Relaxed structures from a DFT study of a Ga vacancy near the interface of Al2O3 on GaN(0001)

They can include metastable forms and reference structures, such as a clean host or a free molecule. Learned potentials proposed many of the starting structures, and made any amorphous part.

A periodic cell (Al52Ga74H4N75O79, charge +3), relaxed in r2SCAN:
284
Lattice="11.4785 0 0 -0.4415 11.47 0 -0.3313 -0.3754 23.6772" pbc="T T T"
N 7.86 5.497 0.035
N 0.798 10.089 0.044
N 8.741 2.461 0.1
N 2.529 4.008 0.086
N 10.956 4.789 0.123
N 6.965 8.555 0.145
N 6.542 0.176 0.219
N 0.34 1.689 0.182
N 4.753 6.265 0.159
N 3.908 9.366 0.193
N 1.687 7.065 0.259
N 10.051 7.835 0.297
N 9.158 10.892 0.285
Ga 5.165 1.487 0.653
Ga 2.162 2.195 0.678
Ga 10.474 3.009 0.741
Ga 7.357 3.737 0.653
Ga 4.319 4.47 0.731
Ga 6.558 6.752 0.749
Ga 2.549 10.63 0.727
Ga 8.3 0.739 0.827
Ga 1.226 5.244 0.785
Ga 9.574 6.003 0.779
Ga 3.489 7.572 0.797
Ga 0.346 8.361 0.823
Ga 5.678 9.834 0.802
Ga 10.968 11.341 0.778
Ga 8.683 9.087 0.861
N 5.192 1.448 2.657
N 2.117 2.207 2.661
N 10.503 2.975 2.704
N 7.4 3.732 2.667
N 4.316 4.492 2.707
N 1.233 5.266 2.747
N 9.611 6.014 2.737
N 6.536 6.793 2.719
N 5.659 9.865 2.749
N 2.547 10.631 2.713
N 10.957 11.384 2.739
N 8.287 0.702 2.764
N 3.446 7.564 2.756
N 0.36 8.335 2.785
N 8.72 9.099 2.791
Ga 6.513 0.194 3.342
Ga 3.443 0.952 3.307
Ga 0.358 1.715 3.319
Ga 8.729 2.49 3.343
Ga 5.65 3.219 3.309
Ga 2.562 3.974 3.323
Ga 10.936 4.749 3.343
Ga 7.839 5.499 3.33
Ga 4.78 6.269 3.322
Ga 10.041 7.802 3.332
Ga 3.887 9.366 3.321
Ga 1.685 7.042 3.356
Ga 6.958 8.572 3.375
Ga 0.801 10.129 3.365
Ga 9.171 10.892 3.353
N 6.522 0.191 5.309
N 3.437 0.956 5.29
N 0.356 1.722 5.298
N 8.745 2.475 5.317
N 5.651 3.23 5.288
N 2.559 3.974 5.307
N 10.937 4.748 5.315
N 7.849 5.517 5.293
N 4.781 6.286 5.298
N 10.033 7.804 5.295
N 6.969 8.591 5.332
N 3.893 9.367 5.297
N 9.173 10.89 5.317
N 1.681 7.037 5.369
N 0.79 10.129 5.369
Ga 0.297 8.314 5.832
Ga 11.352 -0.032 5.896
Ga 8.286 0.693 5.936
Ga 5.201 1.461 5.927
Ga 7.413 3.744 5.927
Ga 4.331 4.501 5.901
Ga 1.219 5.21 5.892
Ga 9.602 6.019 5.924
Ga 6.552 6.799 5.929
Ga 3.492 7.581 5.861
Ga 8.739 9.102 5.937
Ga 5.662 9.881 5.933
Ga 2.598 10.652 5.882
Ga 2.111 2.202 5.952
Ga 10.502 2.971 5.954
N -0.092 -0.053 7.912
N 8.302 0.675 7.907
N 5.178 1.459 7.894
N 2.101 2.209 7.944
N 10.528 2.959 7.937
N 7.422 3.748 7.888
N 4.319 4.526 7.865
N 1.217 5.242 7.947
N 9.614 6.017 7.872
N 6.557 6.824 7.89
N 3.461 7.591 7.881
N 0.316 8.314 7.862
N 8.776 9.109 7.889
N 5.645 9.89 7.899
N 2.57 10.642 7.9
Ga 1.681 7.05 8.062
Ga 0.785 10.114 8.089
Ga 6.523 0.215 8.532
Ga 8.737 2.461 8.516
Ga 5.651 3.247 8.484
Ga 2.595 3.985 8.525
Ga 10.885 4.761 8.547
Ga 7.861 5.531 8.546
Ga 4.8 6.299 8.464
Ga 7.003 8.627 8.503
Ga 3.896 9.376 8.503
Ga 3.435 0.956 8.564
Ga 0.353 1.695 8.624
Ga 10.027 7.775 8.582
Ga 9.188 10.879 8.556
N 5.635 3.28 10.41
N 4.81 6.326 10.403
N 7.028 8.685 10.441
N 6.495 0.276 10.497
N 3.4 0.925 10.539
N 8.735 2.459 10.46
N 2.624 3.994 10.508
N 10.856 4.757 10.534
N 7.85 5.522 10.511
N 10.012 7.727 10.458
N 3.893 9.402 10.462
N 9.244 10.892 10.512
N 0.354 1.657 10.649
N 0.914 9.516 10.831
N 0.778 8.409 10.944
Ga 7.4 3.739 11.057
Ga 4.412 4.568 11.108
Ga 1.123 4.892 11.12
Ga 6.627 6.874 11.082
Ga 8.872 9.082 11.105
Ga 5.767 9.96 11.095
Ga 8.275 0.697 11.169
Ga 5.191 1.571 11.178
Ga 10.422 2.946 11.168
Ga 3.898 7.712 11.219
Ga 2.146 2.184 11.279
Ga 9.567 6.103 11.318
Ga 2.828 10.691 11.344
Ga 11.184 0.03 11.494
H 8.388 0.587 12.698
O 6.602 7.42 12.831
O 4.784 1.984 12.918
O 7.316 3.346 12.861
O 4.809 4.802 12.915
O 1.117 5.064 12.889
O 9.108 8.982 12.93
O 5.297 9.973 12.871
O 3.859 7.495 12.97
O -0.153 10.753 13.024
O 1.837 2.498 13.078
O 10.383 3.012 13.075
O 9.021 6.126 13.142
O 2.6 10.851 13.131
O 0.226 7.843 13.502
Al 8.178 7.697 13.703
Al 5.62 3.317 13.768
Al 8.702 2.906 13.918
Al 0.463 3.617 13.891
Al 5.343 8.369 13.897
Al 4.045 6.014 14.003
Al 4.194 10.873 14.015
Al 0.847 6.388 14.082
Al 10.632 9.139 14.103
Al 1.147 11.234 14.366
Al 2.84 2.461 14.591
O 8.651 1.316 14.733
O 2.468 6.13 14.826
O -0.3 5.153 14.85
O 6.974 8.633 14.873
O 5.535 0.501 15.015
O 4.138 3.662 14.999
Al 9.314 5.732 14.953
O 4.285 9.412 15.018
O 0.365 0.882 15.104
O 5.124 6.861 15.07
O 9.547 7.608 15.137
O 3.034 0.779 15.213
O 6.668 2.971 15.226
O 8.971 4.007 15.207
O 9.474 10.236 15.203
O 0.737 9.779 15.297
Al 10.125 0.496 15.397
O 1.376 3.171 15.413
Al 7.039 1.168 15.614
O 7.513 5.921 15.682
Al 7.994 9.637 15.964
Al 6.526 7.318 16.181
Al 7.457 4.212 16.331
Al 4.514 0.853 16.534
Al 2.412 6.488 16.564
O 7.286 11.106 16.56
Al 0.606 1.974 16.663
Al -0.181 5.037 16.666
Al 4.061 9.15 16.714
Al 4.35 3.985 16.758
O 2.564 8.222 16.849
O 10.322 1.401 16.878
O 0.727 6.471 16.866
Al 0.982 9.159 16.911
O 9.717 5.813 16.97
Al 9.607 7.598 17.064
O 7.956 8.279 17.119
O 6.159 1.437 17.218
O 3.814 2.379 17.266
O 5.926 4.522 17.394
O 5.316 8.034 17.372
O 10.771 8.894 17.431
O -0.046 3.525 17.531
O 3.235 5.217 17.455
O 3.971 10.764 17.466
O 8.505 3.807 17.795
Al 7.162 0.367 18.098
O 1.524 1.38 18.102
Al 9.572 2.455 18.055
O 1.564 9.867 18.496
Al 9.055 5.351 18.718
O 8.494 1.194 18.788
Al 3.29 2.322 18.964
O 9.696 7.216 19.005
Al 5.07 7.673 19.094
Al 10.278 9.314 19.118
Al 1.535 -0.014 19.222
Al 5.887 4.637 19.23
O 5.908 10.785 19.249
O -0.624 11.023 19.313
Al 0.304 3.466 19.419
O 2.122 3.67 19.355
Al 2.922 5.316 19.397
O 1.671 6.644 19.447
O 3.746 8.818 19.424
O 8.686 10.124 19.356
Al 4.094 10.66 19.378
O 10.573 2.186 19.53
O 10.708 4.959 19.459
O 4.643 6.01 19.459
O 3.395 0.613 19.609
Al 9.866 0.496 19.694
O 4.792 3.269 19.667
O 7.533 5.211 19.716
Al 1.942 8.447 19.658
Al -0.194 6.669 19.823
O 6.509 8.086 19.944
Al 7.119 9.681 19.866
O 0.112 8.504 20.082
O 1.58 -0.275 21.149
O 6.725 2.078 21.341
O 0.534 3.621 21.328
O 3.031 5.138 21.312
O 3.979 10.625 21.331
O 9.326 0.628 21.423
Al 5.234 2.931 21.547
O 5.804 4.762 21.526
O 2.037 8.648 21.479
O 3.404 2.288 21.568
O 8.962 3.858 21.581
Al 7.603 5.13 21.645
O 10.791 6.321 21.565
O 7.242 9.758 21.638
Al 3.166 0.462 21.674
O 8.027 6.918 21.735
O 4.83 7.647 21.744
O 10.032 9.265 21.75
Al 0.474 9.593 21.762
Al 8.346 2.131 21.881
Al 2.233 3.641 21.87
Al 10.605 4.523 21.913
Al 6.636 8.068 21.88
Al 4.478 5.897 21.962
Al 3.665 9.005 22.008
Al 9.634 7.528 22.14
Al 8.764 10.477 22.14
H -0.014 1.289 22.837
H 6.246 -0.225 22.874
H 1.348 6.718 22.915
N 5.264 2.866 23.649
N 3.097 0.512 23.655

A periodic cell (Al52Ga74H4N75O79, charge +4, net moment 1 μB), relaxed in r2SCAN:
284
Lattice="11.4785 0 0 -0.4415 11.47 0 -0.3313 -0.3754 23.6772" pbc="T T T"
N 7.855 5.505 0.046
N 0.792 10.097 0.048
N 8.735 2.471 0.111
N 2.523 4.017 0.09
N 10.948 4.798 0.143
N 6.536 0.186 0.227
N 0.333 1.703 0.184
N 4.747 6.273 0.172
N 6.96 8.562 0.155
N 3.904 9.372 0.193
N 1.681 7.073 0.268
N 10.043 7.843 0.306
N 9.149 10.901 0.29
Ga 5.158 1.496 0.657
Ga 2.156 2.204 0.68
Ga 7.35 3.747 0.661
Ga 4.312 4.476 0.737
Ga 2.546 10.64 0.722
Ga 8.294 0.748 0.833
Ga 10.467 3.018 0.753
Ga 1.222 5.253 0.793
Ga 9.566 6.015 0.791
Ga 6.553 6.761 0.757
Ga 3.484 7.582 0.804
Ga 0.34 8.37 0.827
Ga 5.671 9.844 0.804
Ga 10.961 11.355 0.772
Ga 8.677 9.098 0.87
N 5.187 1.464 2.664
N 2.108 2.221 2.666
N 10.495 2.992 2.719
N 7.395 3.751 2.682
N 4.31 4.506 2.715
N 6.534 6.807 2.733
N 2.545 10.649 2.7
N 10.946 11.406 2.729
N 8.281 0.719 2.774
N 1.226 5.28 2.759
N 9.605 6.033 2.757
N 3.441 7.58 2.766
N 0.355 8.35 2.791
N 8.715 9.115 2.807
N 5.652 9.88 2.755
Ga 6.505 0.21 3.342
Ga 3.435 0.965 3.308
Ga 0.351 1.728 3.326
Ga 8.722 2.507 3.349
Ga 5.644 3.234 3.313
Ga 2.556 3.986 3.323
Ga 10.93 4.765 3.349
Ga 7.835 5.516 3.342
Ga 4.775 6.283 3.323
Ga 10.039 7.822 3.341
Ga 3.875 9.388 3.322
Ga 0.797 10.158 3.343
Ga 1.681 7.057 3.356
Ga 6.948 8.589 3.377
Ga 9.171 10.914 3.354
N 6.514 0.212 5.314
N 3.426 0.973 5.29
N 0.344 1.739 5.308
N 8.736 2.499 5.332
N 5.648 3.253 5.299
N 2.552 3.995 5.311
N 10.926 4.771 5.337
N 7.854 5.543 5.324
N 4.784 6.302 5.303
N 10.039 7.838 5.329
N 6.955 8.612 5.347
N 3.875 9.395 5.3
N 0.786 10.172 5.312
N 9.172 10.917 5.328
N 1.679 7.057 5.383
Ga 3.498 7.604 5.846
Ga 0.327 8.389 5.802
Ga 11.367 -0.028 5.921
Ga 8.277 0.715 5.932
Ga 5.185 1.48 5.92
Ga 2.104 2.219 5.947
Ga 7.405 3.765 5.937
Ga 4.322 4.519 5.9
Ga 1.214 5.227 5.886
Ga 9.607 6.048 5.925
Ga 6.544 6.819 5.935
Ga 8.721 9.14 5.909
Ga 5.638 9.907 5.927
Ga 2.56 10.672 5.904
Ga 10.496 2.985 5.957
N 0.367 8.383 7.811
N -0.105 -0.038 7.909
N 8.28 0.703 7.91
N 5.164 1.486 7.887
N 2.089 2.233 7.938
N 7.42 3.787 7.915
N 4.308 4.546 7.87
N 9.63 6.089 7.947
N 6.555 6.844 7.914
N 3.469 7.604 7.869
N 8.751 9.144 7.916
N 5.625 9.91 7.903
N 2.544 10.666 7.888
N 10.513 2.997 7.953
N 1.206 5.266 7.964
Ga 1.689 7.071 8.004
Ga 10.093 7.885 8.352
Ga 0.783 10.162 8.393
Ga 6.495 0.24 8.52
Ga 8.727 2.482 8.517
Ga 5.633 3.265 8.48
Ga 2.584 4 8.522
Ga 4.787 6.312 8.468
Ga 6.966 8.651 8.494
Ga 3.859 9.398 8.486
Ga 9.177 10.931 8.548
Ga 3.421 0.968 8.557
Ga 0.343 1.711 8.603
Ga 10.893 4.783 8.564
Ga 7.861 5.566 8.552
N 5.606 3.277 10.413
N 4.807 6.327 10.413
N 10.787 8.095 10.413
N 3.801 9.39 10.449
N 0.731 9.957 10.43
N 6.448 0.287 10.482
N 3.36 0.89 10.527
N 8.718 2.47 10.47
N 2.611 3.993 10.509
N 7.878 5.567 10.545
N 6.953 8.7 10.45
N 9.207 10.93 10.518
N 0.343 1.63 10.629
N 10.848 4.745 10.579
N 0.216 8.776 10.802
Ga 7.354 3.714 11.048
Ga 4.391 4.567 11.12
Ga 6.586 6.875 11.115
Ga 5.597 10.004 11.083
Ga 8.208 0.738 11.181
Ga 5.107 1.545 11.172
Ga 10.429 2.847 11.198
Ga 1.129 4.867 11.171
Ga 3.861 7.713 11.215
Ga 2.518 10.593 11.247
Ga 2.132 2.158 11.259
Ga 8.524 9.365 11.264
Ga -0.158 -0.119 11.381
Ga 9.503 5.721 11.542
H 8.268 0.505 12.699
O 9.133 8.805 12.835
O 4.732 1.989 12.919
O 7.305 3.357 12.852
O 4.809 4.801 12.922
O 1.102 5.035 12.928
O 6.613 7.404 12.853
O 5.276 9.981 12.878
O 3.87 7.496 12.965
O -0.212 10.694 13.041
O 1.815 2.471 13.054
O 10.352 3.03 13.086
O 2.531 10.806 13.068
O 8.994 6.022 13.236
O 0.197 7.764 13.492
Al 5.604 3.301 13.775
Al 8.165 7.63 13.766
Al 0.464 3.576 13.918
Al 5.328 8.4 13.909
Al 8.656 2.9 13.959
Al 4.061 6.028 13.999
Al 4.106 10.903 14.004
Al 0.849 6.352 14.144
Al 10.687 9.117 14.107
Al 1.13 11.171 14.328
Al 2.869 2.4 14.536
O 8.661 1.279 14.699
O 2.493 6.112 14.829
O -0.292 5.1 14.894
O 6.978 8.631 14.873
O 5.551 0.482 14.99
O 4.155 3.607 15
O 4.255 9.428 15.013
O 3.085 0.701 15.141
O 0.393 0.83 15.111
Al 9.328 5.693 15.067
O 5.129 6.876 15.073
O 9.528 7.581 15.138
O 9.459 10.206 15.141
O 6.707 2.943 15.192
O 8.968 3.975 15.257
O 0.722 9.713 15.279
Al 10.143 0.471 15.369
O 1.418 3.11 15.399
Al 7.056 1.127 15.594
O 7.508 5.907 15.711
Al 8.004 9.624 15.965
Al 6.518 7.315 16.2
Al 7.437 4.181 16.354
Al 4.543 0.835 16.524
Al 2.44 6.492 16.562
O 7.306 11.093 16.559
Al 0.624 1.956 16.66
Al -0.146 5.047 16.71
Al 4.065 9.16 16.714
O 10.324 1.415 16.839
Al 4.325 3.952 16.758
O 0.734 6.521 16.79
O 2.582 8.22 16.855
Al 0.974 9.112 16.91
O 9.736 5.808 16.978
Al 9.596 7.594 17.101
O 7.949 8.271 17.121
O 6.182 1.43 17.194
O 3.813 2.34 17.263
O 5.907 4.487 17.387
O 3.214 5.191 17.45
O 5.314 8.038 17.377
O 10.75 8.9 17.433
O -0.003 3.521 17.53
O 3.983 10.765 17.474
O 8.506 3.804 17.812
Al 9.575 2.444 18.042
Al 7.17 0.36 18.094
O 1.532 1.363 18.101
O 1.55 9.849 18.486
Al 9.049 5.337 18.739
O 8.505 1.187 18.775
Al 3.284 2.304 18.963
O 9.684 7.202 19.006
Al 5.064 7.674 19.102
Al 10.281 9.33 19.127
Al 1.539 -0.028 19.222
Al 5.875 4.63 19.229
O 5.913 10.79 19.252
O -0.625 11.031 19.317
Al 0.307 3.463 19.426
O 2.124 3.658 19.369
O 10.721 4.962 19.437
Al 2.918 5.308 19.403
O 4.636 6.006 19.44
O 1.659 6.639 19.427
O 3.741 8.819 19.433
O 8.685 10.123 19.362
Al 4.101 10.659 19.391
O 10.575 2.188 19.519
O 3.393 0.603 19.617
Al 9.866 0.502 19.703
O 4.785 3.261 19.665
O 7.519 5.208 19.718
Al 1.937 8.442 19.66
Al -0.203 6.668 19.835
O 6.504 8.089 19.948
Al 7.118 9.682 19.874
O 0.103 8.498 20.083
O 1.58 -0.284 21.149
O 6.721 2.084 21.347
O 0.524 3.627 21.334
O 3.025 5.145 21.314
O 3.981 10.624 21.339
O 9.322 0.635 21.428
O 5.793 4.764 21.531
O 2.03 8.64 21.481
O 3.401 2.29 21.573
Al 5.227 2.933 21.55
O 8.958 3.864 21.586
O 10.776 6.317 21.569
O 7.238 9.76 21.645
Al 3.164 0.462 21.676
Al 7.593 5.133 21.651
O 8.019 6.92 21.741
O 4.826 7.644 21.746
O 10.027 9.267 21.755
Al 0.471 9.593 21.77
Al 8.34 2.137 21.891
Al 2.228 3.643 21.871
Al 10.599 4.523 21.937
Al 6.63 8.071 21.887
Al 4.471 5.898 21.977
Al 3.659 9.003 22.009
Al 9.624 7.531 22.148
Al 8.759 10.481 22.145
H -0.023 1.312 22.839
H 6.24 -0.216 22.881
H 1.346 6.726 22.924
N 3.091 0.522 23.656
N 5.259 2.874 23.658

A periodic cell (Al52Ga74H4N75O79, charge +4, net moment 1 μB), relaxed in r2SCAN:
284
Lattice="11.4785 0 0 -0.4415 11.47 0 -0.3313 -0.3754 23.6772" pbc="T T T"
N 7.858 5.502 0.036
N 0.798 10.093 0.049
N 8.739 2.467 0.101
N 2.527 4.014 0.083
N 10.953 4.794 0.132
N 6.963 8.559 0.148
N 6.541 0.181 0.217
N 0.338 1.695 0.183
N 4.749 6.27 0.162
N 3.905 9.369 0.195
N 1.684 7.07 0.264
N 10.049 7.84 0.302
N 9.158 10.898 0.289
Ga 5.164 1.492 0.649
Ga 2.16 2.202 0.673
Ga 10.471 3.013 0.742
Ga 7.354 3.742 0.651
Ga 4.316 4.473 0.728
Ga 6.556 6.756 0.748
Ga 2.548 10.636 0.726
Ga 8.298 0.745 0.824
Ga 1.225 5.249 0.786
Ga 9.569 6.009 0.781
Ga 3.486 7.576 0.799
Ga 0.344 8.366 0.826
Ga 5.676 9.84 0.798
Ga 10.968 11.347 0.778
Ga 8.68 9.093 0.861
N 5.19 1.456 2.655
N 2.113 2.215 2.659
N 10.499 2.982 2.706
N 7.397 3.739 2.668
N 4.313 4.499 2.706
N 9.607 6.021 2.742
N 6.533 6.799 2.72
N 5.657 9.873 2.747
N 2.544 10.639 2.715
N 10.955 11.392 2.743
N 8.284 0.71 2.763
N 1.23 5.274 2.751
N 3.442 7.571 2.761
N 0.357 8.342 2.795
N 8.717 9.106 2.795
Ga 6.51 0.202 3.335
Ga 3.44 0.962 3.3
Ga 0.356 1.724 3.315
Ga 8.726 2.498 3.339
Ga 5.647 3.226 3.303
Ga 2.56 3.981 3.318
Ga 10.933 4.755 3.338
Ga 7.834 5.506 3.326
Ga 4.777 6.274 3.317
Ga 10.036 7.809 3.33
Ga 3.885 9.374 3.313
Ga 9.167 10.901 3.345
Ga 1.683 7.048 3.355
Ga 6.952 8.578 3.368
Ga 0.798 10.139 3.362
N 6.518 0.203 5.306
N 3.434 0.969 5.287
N 0.352 1.734 5.298
N 8.741 2.486 5.319
N 5.647 3.242 5.287
N 2.556 3.983 5.306
N 10.932 4.757 5.315
N 7.844 5.526 5.296
N 4.779 6.294 5.297
N 10.027 7.813 5.304
N 6.962 8.599 5.331
N 3.891 9.378 5.293
N 9.167 10.901 5.315
N 1.677 7.045 5.387
N 0.786 10.14 5.379
Ga 0.294 8.325 5.816
Ga 11.344 -0.017 5.887
Ga 8.281 0.705 5.929
Ga 5.199 1.473 5.918
Ga 2.108 2.213 5.947
Ga 7.407 3.753 5.921
Ga 4.326 4.51 5.896
Ga 1.214 5.211 5.886
Ga 9.597 6.022 5.911
Ga 6.546 6.808 5.922
Ga 3.496 7.592 5.851
Ga 8.727 9.117 5.92
Ga 5.658 9.895 5.921
Ga 2.6 10.665 5.869
Ga 10.497 2.981 5.95
N -0.099 -0.041 7.911
N 8.3 0.688 7.905
N 5.178 1.473 7.888
N 2.096 2.221 7.943
N 10.524 2.975 7.939
N 7.417 3.76 7.889
N 4.312 4.538 7.865
N 1.209 5.249 7.949
N 9.608 6.026 7.875
N 6.552 6.836 7.892
N 3.462 7.604 7.876
N 0.315 8.326 7.887
N 8.762 9.123 7.888
N 5.64 9.906 7.892
N 2.569 10.657 7.892
Ga 1.686 7.052 8.026
Ga 0.786 10.134 8.06
Ga 6.519 0.23 8.522
Ga 3.436 0.971 8.548
Ga 8.734 2.474 8.51
Ga 5.644 3.26 8.476
Ga 2.589 3.997 8.525
Ga 7.85 5.539 8.535
Ga 4.793 6.308 8.46
Ga 10.023 7.795 8.495
Ga 6.984 8.64 8.491
Ga 3.891 9.39 8.487
Ga 9.184 10.896 8.548
Ga 0.349 1.708 8.615
Ga 10.885 4.771 8.552
N 5.631 3.303 10.408
N 4.804 6.338 10.403
N 9.809 7.68 10.415
N 7.001 8.699 10.438
N 3.884 9.418 10.446
N 6.495 0.295 10.491
N 3.409 0.953 10.525
N 8.735 2.475 10.456
N 2.617 4.007 10.511
N 7.841 5.54 10.511
N 9.244 10.899 10.51
N 0.348 1.665 10.641
N 10.855 4.775 10.553
N 0.93 8.948 10.872
Ga 7.393 3.741 11.056
Ga 4.402 4.58 11.114
Ga 6.606 6.881 11.089
Ga 8.782 9.146 11.14
Ga 5.754 9.992 11.107
Ga 8.269 0.722 11.168
Ga 5.203 1.597 11.174
Ga 10.423 2.95 11.175
Ga 1.126 4.907 11.15
Ga 3.913 7.734 11.218
N 1.037 7.901 11.192
Ga 2.141 2.193 11.267
Ga 9.535 6.015 11.38
Ga 2.93 10.748 11.359
Ga 11.173 0.054 11.504
H 8.393 0.573 12.693
O 6.591 7.448 12.829
O 4.781 1.962 12.922
O 7.312 3.337 12.854
O 4.815 4.803 12.921
O 1.122 5.033 12.918
O 9.114 8.942 12.923
O 5.248 10.024 12.871
O 3.858 7.524 12.966
O -0.14 10.705 12.974
O 1.84 2.461 13.067
O 10.381 2.999 13.078
O 2.567 10.811 13.106
O 8.999 6.104 13.166
O 0.193 7.763 13.497
Al 8.157 7.686 13.725
Al 5.618 3.302 13.779
Al 8.691 2.903 13.93
Al 0.473 3.58 13.902
Al 5.325 8.421 13.908
Al 4.068 6.043 13.986
Al 0.854 6.343 14.142
Al 10.624 9.08 14.137
Al 4.131 10.942 14.065
Al 1.13 11.178 14.339
Al 2.865 2.407 14.566
O 8.667 1.306 14.725
O 2.503 6.113 14.817
O -0.298 5.101 14.867
O 6.971 8.655 14.872
O 5.569 0.512 15.038
O 4.155 3.605 14.997
Al 9.32 5.724 14.983
O 4.271 9.449 15.03
O 3.094 0.7 15.15
O 0.386 0.834 15.105
O 5.127 6.893 15.065
O 9.548 7.61 15.134
O 6.693 2.966 15.218
O 8.962 4.007 15.213
O 9.473 10.23 15.191
O 0.715 9.712 15.264
Al 10.138 0.488 15.399
O 1.41 3.116 15.4
Al 7.07 1.171 15.63
O 7.513 5.933 15.684
Al 7.996 9.647 15.97
Al 6.523 7.331 16.186
Al 7.452 4.214 16.334
Al 4.565 0.854 16.563
Al 2.444 6.495 16.55
O 7.311 11.118 16.578
Al 0.625 1.974 16.667
Al -0.165 5.057 16.683
O 0.734 6.524 16.749
Al 4.07 9.166 16.729
Al 4.341 3.967 16.753
O 2.585 8.224 16.846
O 10.336 1.433 16.857
Al 0.977 9.114 16.899
O 9.728 5.822 16.965
Al 9.596 7.603 17.084
O 7.951 8.284 17.116
O 6.192 1.455 17.237
O 3.817 2.358 17.265
O 5.918 4.515 17.383
O 3.222 5.201 17.443
O 5.32 8.042 17.377
O 10.761 8.898 17.43
O 0.003 3.544 17.527
O 3.995 10.773 17.488
O 8.514 3.816 17.794
Al 7.18 0.373 18.119
O 1.541 1.371 18.096
Al 9.577 2.46 18.055
O 1.557 9.853 18.476
Al 9.053 5.353 18.725
O 8.515 1.203 18.794
Al 3.291 2.315 18.968
O 9.687 7.212 19.002
Al 5.071 7.676 19.101
Al 10.287 9.333 19.117
Al 1.548 -0.024 19.213
Al 5.883 4.637 19.223
O 5.923 10.792 19.265
O -0.615 11.035 19.307
Al 0.314 3.479 19.421
O 2.131 3.667 19.364
O 10.717 4.97 19.44
Al 2.921 5.317 19.394
O 4.639 6.011 19.442
O 1.659 6.645 19.411
O 3.747 8.823 19.427
O 8.694 10.13 19.359
Al 4.111 10.663 19.399
O 10.589 2.197 19.52
O 3.399 0.607 19.616
Al 9.883 0.509 19.704
O 4.793 3.266 19.662
O 7.527 5.212 19.712
Al 1.941 8.448 19.652
Al -0.202 6.675 19.83
O 6.512 8.089 19.947
Al 7.13 9.68 19.872
O 0.109 8.505 20.079
O 1.585 -0.284 21.145
O 6.727 2.082 21.34
O 0.532 3.635 21.327
O 3.026 5.151 21.307
O 3.983 10.625 21.34
O 9.336 0.636 21.429
Al 5.234 2.934 21.544
O 5.799 4.766 21.524
O 2.036 8.638 21.476
O 3.404 2.292 21.566
O 8.962 3.864 21.579
Al 7.599 5.133 21.644
O 10.785 6.322 21.566
O 7.251 9.758 21.643
Al 3.165 0.463 21.674
O 8.026 6.92 21.737
O 4.83 7.648 21.742
O 10.036 9.268 21.755
Al 0.476 9.592 21.765
Al 8.346 2.136 21.882
Al 2.233 3.648 21.865
Al 10.603 4.526 21.925
Al 6.636 8.07 21.882
Al 4.475 5.9 21.966
Al 3.662 9.003 22.009
Al 9.631 7.533 22.145
Al 8.77 10.482 22.143
H -0.019 1.294 22.838
H 6.244 -0.22 22.872
H 1.345 6.725 22.92
N 5.262 2.87 23.648
N 3.094 0.517 23.655
